Relaxed point defects in Ca2HgN2 (I4/mmm)

Each is one defect in a periodic cell, named by the atoms that it adds and removes. Nearby atoms may have rearranged, and its site needn't be the most stable one. Unless it was free, the lattice is the bulk crystal's, which may come from another functional.

One N vacancy (Ca24Hg12N23), relaxed in r2SCAN+rVV10:
59
Lattice="-7.1216 7.1216 0 -1.7804 -8.902 6.657 1.7804 8.902 6.657" pbc="T T T"
Hg -3.561 3.561 0.012
Hg 0 0 0.182
N -3.561 3.561 2.09
Ca -1.868 1.868 2.246
Ca -5.253 5.253 2.246
Ca -5.353 1.769 2.26
Ca -1.769 5.353 2.26
Ca -3.558 -0.005 4.431
Ca -7.127 3.564 4.431
Ca 0.005 3.558 4.431
Ca -3.564 7.127 4.431
Ca -3.573 -3.573 4.452
Ca -3.561 3.561 4.463
Ca -3.549 10.694 4.452
N -1.78 -5.334 4.603
N -5.334 -1.78 4.603
N -1.759 -1.759 4.582
Ca 0 0 4.609
N -5.334 1.788 4.61
N -1.76 1.76 4.582
N -1.788 5.334 4.61
N -5.361 5.361 4.582
N -5.362 8.881 4.582
N -1.788 8.901 4.603
N -5.342 12.455 4.603
Hg -1.78 -5.365 6.665
Hg -5.365 -1.78 6.665
Hg -1.783 -1.783 6.66
Hg -5.33 1.792 6.668
Hg -1.78 1.78 6.662
Hg -5.342 5.342 6.662
Hg -1.792 5.33 6.668
Hg -5.338 8.905 6.66
Hg -1.757 8.901 6.665
Hg -5.342 12.487 6.665
N -1.784 -5.397 8.732
N -5.397 -1.784 8.732
N -1.795 -1.795 8.72
N -5.337 1.785 8.738
N -1.781 1.781 8.72
N -5.34 5.34 8.72
N -1.785 5.337 8.738
N -5.327 8.917 8.72
N -1.725 8.905 8.732
N -5.338 12.519 8.732
Ca -3.55 0.005 8.912
Ca 0 0 8.912
Ca -7.028 0.093 8.9
Ca -0.005 3.55 8.912
Ca -7.117 3.572 8.912
Ca -3.561 3.561 8.921
Ca -0.093 7.028 8.9
Ca -3.572 7.117 8.912
Ca -1.766 -1.766 11.107
Ca -1.76 1.76 11.103
Ca -5.362 5.362 11.103
Ca -5.356 8.887 11.107
N 0 0 11.295
N -3.561 3.561 11.277
